Relaxed structures: P63/mcm Nb5N6(0001) on Pm-3m AuZn(111)

3 cells of Nb5N6(0001) on 4 of AuZn(111), with [10-10] along [10-1]; the film is strained by −1.4% and −1.4% in the plane and +1.2% along its normal. The learned potential PET-MAD placed the film on the substrate, for up to three pairs of terminations. DFT then relaxed up to 6 Å on each side of the interface, with the rest of the substrate held and the rest of the film rigid, and the same atoms of each slab alone.

The interface (28 Au, 54 N, 45 Nb and 28 Zn atoms), relaxed in r2SCAN+rVV10:
155
Lattice="8.8809 0 0 -4.4404 7.691 0 0 0 43.2" pbc="T T F"
Au 0.002 2.559 7.496
Au 4.443 2.559 7.496
Au -2.218 6.405 7.496
Au 2.222 6.405 7.496
Zn 2.222 1.279 7.902
Zn 6.662 1.279 7.902
Zn 0.002 5.125 7.902
Zn 4.442 5.125 7.902
Au 2.22 3.841 8.871
Au 6.661 3.841 8.871
Au 0 7.686 8.871
Au 4.441 7.686 8.871
Zn -0.006 2.561 10.046
Zn 4.435 2.561 10.046
Zn -2.226 6.406 10.046
Zn 2.215 6.406 10.046
Au 2.215 1.279 10.781
Au 6.656 1.279 10.781
Au -0.005 5.124 10.781
Au 4.435 5.124 10.781
Zn 4.437 0.001 11.683
Zn 8.878 0.001 11.683
Zn 2.217 3.846 11.683
Zn 6.657 3.846 11.683
Au 0 2.564 12.643
Au 4.44 2.564 12.643
Au -2.22 6.409 12.643
Au 2.22 6.409 12.643
Zn 2.22 1.282 13.549
Zn 6.661 1.282 13.549
Zn 0 5.127 13.549
Zn 4.44 5.127 13.549
Au 0.004 0.017 14.516
Au 6.653 3.831 14.48
Au 2.231 3.875 14.477
Au 0.005 7.666 14.474
Zn 0.167 2.574 15.415
Zn -2.234 6.255 15.43
Zn 2.201 6.526 15.43
Zn 4.463 2.537 15.475
Au 2.392 1.048 16.052
Au 6.82 1.502 16.089
Au 4.276 5.11 16.055
Au 0.094 5.114 16.186
Zn -2.797 4.943 17.745
Zn 1.459 2.577 17.755
Au 1.457 7.373 17.898
Zn 3.69 1.133 18.436
Zn 8.177 1.079 18.471
Zn 3.764 6.22 18.498
Zn 5.931 2.325 18.556
Au -0.754 3.623 18.599
Au 3.756 3.666 18.615
Zn -0.725 6.228 18.616
Au -2.936 7.51 18.623
Zn 1.51 4.914 18.736
Nb 1.497 2.355 20.533
Nb 5.936 4.948 20.541
Nb 1.496 7.501 20.591
N 0.074 1.533 21.585
N 5.925 1.472 21.585
N 2.933 1.556 21.585
N 1.485 4.019 21.564
N -1.516 4.136 21.603
N 4.526 4.11 21.597
N -2.956 6.578 21.609
N 0.066 6.661 21.585
N 2.937 6.686 21.588
Nb 1.512 0.619 22.91
Nb 4.402 0.68 22.912
Nb 7.455 0.709 22.911
Nb -0.032 3.238 22.898
Nb 5.955 3.185 22.915
Nb 3.01 3.267 22.895
Nb 1.512 5.739 22.914
Nb -1.432 5.831 22.916
Nb 4.408 5.801 22.915
N 0.03 1.527 24.25
N 1.483 4.069 24.246
N 2.968 1.544 24.254
N 5.922 1.506 24.254
N -1.465 4.101 24.262
N 4.464 4.086 24.253
N -2.957 6.639 24.261
N 0.033 6.652 24.253
N 2.968 6.671 24.259
Nb 1.488 2.378 25.458
Nb 4.463 2.39 25.511
Nb 0.021 4.945 25.512
Nb 5.928 4.939 25.463
Nb 1.488 7.505 25.469
Nb 4.466 7.512 25.514
N 7.421 0.629 26.782
N 1.465 0.684 26.782
N 4.489 0.689 26.783
N 2.98 3.193 26.782
N 5.905 3.248 26.782
N 0.049 3.253 26.783
N -1.46 5.757 26.782
N 1.465 5.811 26.782
N 4.489 5.816 26.783
Nb -0.014 1.543 28.121
Nb 2.976 1.484 28.119
Nb 5.974 1.539 28.122
Nb -1.464 4.048 28.119
Nb 1.533 4.103 28.122
Nb 4.426 4.107 28.121
Nb 2.976 6.612 28.119
Nb -2.907 6.667 28.122
Nb -0.014 6.67 28.121
N 7.422 0.627 29.46
N 1.464 0.686 29.46
N 4.49 0.691 29.459
N 2.982 3.19 29.46
N 5.904 3.25 29.46
N 0.049 3.255 29.459
N -1.459 5.754 29.46
N 1.464 5.814 29.46
N 4.49 5.819 29.459
Nb 1.499 2.377 30.754
Nb 4.463 2.377 30.758
Nb 0.022 4.941 30.758
Nb 5.939 4.941 30.754
Nb 1.499 7.504 30.754
Nb 4.463 7.505 30.758
N 0.04 1.521 32.045
N 2.969 1.549 32.045
N 5.921 1.505 32.048
N -1.471 4.112 32.045
N 1.481 4.069 32.048
N 4.481 4.085 32.045
N -2.96 6.632 32.048
N 0.04 6.648 32.045
N 2.969 6.676 32.045
Nb 1.511 0.627 33.37
Nb 4.414 0.678 33.369
Nb 7.448 0.705 33.371
Nb -0.026 3.241 33.369
Nb 5.952 3.191 33.37
Nb 3.008 3.268 33.371
Nb -1.433 5.832 33.371
Nb 1.511 5.754 33.37
Nb 4.414 5.805 33.369
N 0.068 1.54 34.738
N 5.926 1.471 34.736
N 2.939 1.557 34.731
N 1.485 4.035 34.736
N -1.501 4.121 34.731
N 4.508 4.104 34.738
N -2.955 6.598 34.736
N 0.068 6.667 34.738
N 2.939 6.685 34.731
Nb 1.502 2.378 35.649
Nb 5.943 4.941 35.649
Nb 1.503 7.505 35.649

The strained slab of P63/mcm Nb5N6(0001) alone (54 N and 45 Nb atoms), relaxed in r2SCAN+rVV10:
99
Lattice="8.8809 0 0 -4.4404 7.691 0 0 0 28.8" pbc="T T F"
Nb 1.51 2.375 6.887
Nb 5.951 4.939 6.887
Nb 1.51 7.502 6.887
N 0.078 1.534 7.82
N 5.938 1.472 7.818
N 2.957 1.556 7.818
N 1.498 4.035 7.818
N -1.484 4.119 7.818
N 4.518 4.097 7.82
N -2.942 6.599 7.818
N 0.078 6.661 7.82
N 2.957 6.683 7.818
Nb 1.527 0.611 9.179
Nb 4.417 0.675 9.175
Nb 7.468 0.704 9.176
Nb -0.024 3.239 9.175
Nb 5.968 3.175 9.179
Nb 3.027 3.268 9.176
Nb 1.527 5.739 9.179
Nb -1.413 5.832 9.176
Nb 4.417 5.803 9.175
N 0.053 1.524 10.506
N 2.975 1.548 10.512
N 5.928 1.496 10.508
N -1.465 4.112 10.512
N 1.488 4.059 10.508
N 4.494 4.088 10.506
N -2.953 6.623 10.508
N 0.053 6.651 10.506
N 2.975 6.676 10.512
Nb 1.496 2.379 11.764
Nb 4.467 2.383 11.796
Nb 0.027 4.947 11.796
Nb 5.936 4.943 11.764
Nb 1.496 7.506 11.764
Nb 4.467 7.511 11.796
N 7.43 0.627 13.061
N 1.474 0.682 13.061
N 4.498 0.687 13.062
N 2.989 3.191 13.061
N 5.914 3.246 13.061
N 0.058 3.251 13.062
N -1.451 5.755 13.061
N 1.474 5.809 13.061
N 4.498 5.815 13.062
Nb -0.005 1.541 14.4
Nb 2.985 1.482 14.399
Nb 5.983 1.537 14.401
Nb -1.455 4.046 14.399
Nb 1.542 4.101 14.401
Nb 4.435 4.105 14.4
Nb 2.985 6.61 14.399
Nb -2.898 6.665 14.401
Nb -0.005 6.668 14.4
N 7.431 0.625 15.739
N 1.473 0.684 15.74
N 4.499 0.69 15.739
N 2.991 3.189 15.739
N 5.913 3.248 15.74
N 0.058 3.253 15.739
N -1.45 5.752 15.739
N 1.473 5.812 15.74
N 4.499 5.817 15.739
Nb 1.508 2.375 17.033
Nb 4.471 2.375 17.037
Nb 0.031 4.939 17.037
Nb 5.948 4.939 17.033
Nb 1.508 7.503 17.033
Nb 4.471 7.503 17.037
N 0.049 1.519 18.325
N 2.978 1.547 18.325
N 5.93 1.503 18.327
N -1.462 4.111 18.325
N 1.49 4.067 18.327
N 4.49 4.083 18.325
N -2.951 6.631 18.327
N 0.049 6.646 18.325
N 2.978 6.674 18.325
Nb 1.52 0.625 19.649
Nb 4.423 0.676 19.649
Nb 7.457 0.703 19.65
Nb -0.017 3.24 19.649
Nb 5.961 3.189 19.649
Nb 3.017 3.267 19.65
Nb -1.424 5.83 19.65
Nb 1.52 5.753 19.649
Nb 4.423 5.803 19.649
N 0.077 1.538 21.017
N 5.935 1.469 21.015
N 2.948 1.556 21.011
N 1.494 4.033 21.015
N -1.492 4.119 21.011
N 4.517 4.102 21.017
N -2.946 6.597 21.015
N 0.077 6.665 21.017
N 2.948 6.683 21.011
Nb 1.511 2.376 21.929
Nb 5.952 4.939 21.929
Nb 1.511 7.503 21.929

The interface (28 Au, 54 N, 45 Nb and 28 Zn atoms), relaxed in r2SCAN+rVV10:
155
Lattice="8.8809 0 0 -4.4404 7.691 0 0 0 43.2" pbc="T T F"
Zn 2.223 1.278 7.335
Zn 6.663 1.278 7.335
Zn 0.002 5.123 7.335
Zn 4.443 5.123 7.335
Au -2.218 3.841 7.918
Au 2.223 3.841 7.918
Au -4.438 7.686 7.918
Au 0.003 7.686 7.918
Zn 0.003 2.56 8.67
Zn 4.444 2.56 8.67
Zn -2.217 6.406 8.67
Zn 2.224 6.406 8.67
Au 2.219 1.274 9.98
Au 6.659 1.274 9.98
Au -0.002 5.119 9.98
Au 4.439 5.119 9.98
Zn 2.218 3.841 10.698
Zn 6.659 3.841 10.698
Zn -0.002 7.686 10.698
Zn 4.438 7.686 10.698
Au -0.003 2.559 11.592
Au 4.437 2.559 11.592
Au -2.223 6.404 11.592
Au 2.217 6.404 11.592
Zn 2.22 1.282 12.566
Zn 6.661 1.282 12.566
Zn 0 5.127 12.566
Zn 4.44 5.127 12.566
Au 0 0 13.473
Au 4.44 0 13.473
Au -2.22 3.845 13.473
Au 2.22 3.845 13.473
Zn 4.446 2.581 14.308
Zn -2.225 6.393 14.315
Zn 2.204 6.417 14.295
Zn -0.02 2.567 14.397
Au 2.147 1.33 15.272
Au 6.697 1.37 15.382
Au -0.044 5.026 15.393
Au 4.395 5.161 15.355
Zn -0.015 7.673 15.871
Zn -0.022 0.156 16.224
Zn 2.096 3.796 16.237
Zn -2.204 3.844 16.262
Au 4.368 2.574 16.983
Au 2.18 6.445 16.972
Au -2.259 6.493 16.995
Au -0.044 2.627 17.943
Zn 4.403 5.171 17.982
Au 4.429 0.04 18.31
Zn 2.198 1.316 18.268
Zn 6.611 1.338 18.284
Zn -0.028 5.194 18.323
Au 2.304 3.952 18.889
Au 6.515 3.974 18.922
Au 4.396 7.612 18.874
Nb -0.031 2.611 20.742
Nb 4.413 5.174 20.748
Nb 4.417 0.043 20.853
N 4.401 1.7 21.828
N 1.397 1.801 21.791
N 7.439 1.779 21.793
N -0.039 4.247 21.794
N 2.993 4.338 21.789
N 5.849 4.361 21.799
N 4.401 6.82 21.794
N -1.455 6.895 21.826
N 1.417 6.919 21.832
Nb -0.012 0.854 23.117
Nb 2.875 0.913 23.142
Nb 5.935 0.943 23.145
Nb 4.43 3.418 23.126
Nb -1.556 3.473 23.115
Nb 1.486 3.5 23.113
Nb -0.011 5.969 23.149
Nb 2.886 6.034 23.123
Nb -2.957 6.064 23.123
N 4.399 1.746 24.48
N 1.439 1.778 24.471
N 7.394 1.762 24.466
N -0.041 4.299 24.468
N 2.945 4.321 24.463
N 5.887 4.338 24.472
N -1.496 6.886 24.478
N 1.447 6.9 24.485
N 4.399 6.872 24.467
Nb 4.405 0.051 25.693
Nb 7.381 0.054 25.731
Nb -0.035 2.615 25.68
Nb 2.936 2.626 25.731
Nb -1.509 5.178 25.733
Nb 4.404 5.177 25.681
N -0.062 0.92 27
N 2.963 0.925 27.001
N 5.895 0.865 27
N 1.454 3.429 27
N -1.477 3.489 27.001
N 4.379 3.484 27
N -2.986 5.993 27
N -0.062 6.047 27
N 2.963 6.053 27.001
Nb 1.45 1.72 28.338
Nb 4.447 1.775 28.34
Nb 7.34 1.779 28.339
Nb 0.007 4.339 28.34
Nb 2.9 4.343 28.339
Nb 5.89 4.284 28.338
Nb 1.45 6.848 28.338
Nb -1.541 6.907 28.339
Nb 4.447 6.903 28.34
N -0.063 0.922 29.679
N 2.963 0.927 29.678
N 5.896 0.863 29.678
N 1.456 3.427 29.678
N -1.477 3.491 29.678
N 4.378 3.486 29.679
N -2.985 5.99 29.678
N -0.063 6.05 29.679
N 2.963 6.055 29.678
Nb 4.413 0.05 30.972
Nb 7.377 0.05 30.977
Nb -0.028 2.613 30.972
Nb 2.936 2.613 30.977
Nb -1.504 5.177 30.977
Nb 4.413 5.177 30.972
N 4.395 1.741 32.266
N 1.443 1.785 32.264
N 7.395 1.757 32.264
N -0.045 4.305 32.266
N 2.955 4.321 32.264
N 5.883 4.348 32.264
N -1.486 6.884 32.264
N 1.443 6.912 32.264
N 4.395 6.869 32.266
Nb -0.015 0.863 33.588
Nb 2.888 0.914 33.588
Nb 5.922 0.941 33.589
Nb 4.425 3.427 33.588
Nb -1.553 3.478 33.588
Nb 1.481 3.505 33.589
Nb -0.015 5.99 33.588
Nb 2.888 6.041 33.588
Nb -2.959 6.068 33.589
N 4.4 1.707 34.955
N 1.413 1.794 34.95
N 7.422 1.776 34.956
N -0.041 4.271 34.955
N 2.982 4.34 34.956
N 5.853 4.357 34.95
N 4.4 6.835 34.955
N -1.459 6.903 34.956
N 1.413 6.921 34.95
Nb 4.417 0.05 35.868
Nb -0.024 2.614 35.868
Nb 4.417 5.177 35.868
